Relaxed surfaces of Ni5Zn3Ga2 (Cmmm)

Miller indices refer to the conventional cell with roughly a = 19.0 Å, b = 3.8 Å, c = 3.2 Å. A slab's termination, or an adsorbate's site, needn't be the most stable one. Unless it was free, the lattice is the bulk crystal's, which may come from another functional.

A (100) slab (2 Ga, 5 Ni and 3 Zn atoms), relaxed in r2SCAN with the first 2 atoms held:
10
Lattice="3.2756 0 0 0 3.7811 0 0 0 21.5486" pbc="T T F"
Ni 0 0 10.747
Zn 1.638 1.891 10.801
Zn 1.638 1.891 6.875
Ni 0 0 7.156
Ga 1.638 0 8.898
Ni 0 1.891 8.881
Zn 1.638 0 12.643
Ni 0 1.891 12.671
Ni 0 0 14.467
Ga 1.638 1.891 14.642

A (100) slab with CH3 added as an adsorbate (1 C, 4 Ga, 3 H, 10 Ni and 6 Zn atoms), relaxed in r2SCAN with the first 12 atoms held:
24
Lattice="3.2756 3.7811 0 -3.2756 3.7811 0 0 0 21.5486" pbc="T T F"
Ga -1.638 1.891 5.656
Ga 1.638 1.891 5.656
Ni 0 0 5.832
Ni 0 3.781 5.832
Ni 0 1.891 7.628
Ni 0 5.672 7.628
Zn -1.638 3.781 7.655
Zn 1.638 3.781 7.655
Zn -1.638 1.891 9.497
Zn 1.638 1.891 9.497
Ni 0 0 9.552
Ni 0 3.781 9.552
Ni -0.003 1.895 11.388
Ga -1.685 3.77 11.42
Ga 1.682 3.772 11.413
Ni 0.005 5.681 11.414
Ni 0.001 3.825 13.058
Ni -0.015 7.409 13.339
Zn -1.531 1.836 13.407
Zn 1.537 1.834 13.382
C -0.106 0.476 15.244
H 0.809 0.944 15.624
H -0.926 1.127 15.574
H -0.232 7.093 15.779

A (100) slab with CH3 added as an adsorbate (1 C, 4 Ga, 3 H, 10 Ni and 6 Zn atoms), relaxed in r2SCAN with the first 12 atoms held:
24
Lattice="3.2756 3.7811 0 -3.2756 3.7811 0 0 0 21.5486" pbc="T T F"
Ga -1.638 1.891 5.656
Ga 1.638 1.891 5.656
Ni 0 0 5.832
Ni 0 3.781 5.832
Ni 0 1.891 7.628
Ni 0 5.672 7.628
Zn -1.638 3.781 7.655
Zn 1.638 3.781 7.655
Zn -1.638 1.891 9.497
Zn 1.638 1.891 9.497
Ni 0 0 9.552
Ni 0 3.781 9.552
Ga -1.638 3.777 11.334
Ni 0.016 1.898 11.414
Ni -0.016 5.679 11.414
Ga 1.638 3.827 11.491
Ni -2.999 3.844 13.259
Ni -0.276 3.844 13.259
Zn 1.638 2.12 13.355
Zn 1.638 5.556 13.385
C -1.638 3.332 14.962
H -2.518 3.896 15.318
H -0.757 3.896 15.318
H -1.638 2.393 15.533

A (100) slab with CH3 added as an adsorbate (1 C, 4 Ga, 3 H, 10 Ni and 6 Zn atoms), relaxed in r2SCAN with the first 12 atoms held:
24
Lattice="3.2756 3.7811 0 -3.2756 3.7811 0 0 0 21.5486" pbc="T T F"
Zn -1.638 1.891 5.625
Zn 1.638 1.891 5.625
Ni 0 0 5.906
Ni 0 3.781 5.906
Ni 0 1.891 7.631
Ga -1.638 3.781 7.648
Ga 1.638 3.781 7.648
Ni 0 5.672 7.631
Ni 0 0 9.497
Ni 0 3.781 9.497
Zn -1.638 1.891 9.551
Zn 1.638 1.891 9.551
Ni 0.001 1.905 11.407
Zn -1.697 3.779 11.397
Zn 1.697 3.78 11.397
Ni 0 5.657 11.405
Ni 0.001 3.781 13.119
Ga -1.634 1.888 13.324
Ga -1.641 5.659 13.325
Ni 3.265 3.769 13.477
C -0.034 0.052 15.464
H 0.162 1.062 15.826
H 2.27 3.517 15.84
H -2.544 3.17 15.864
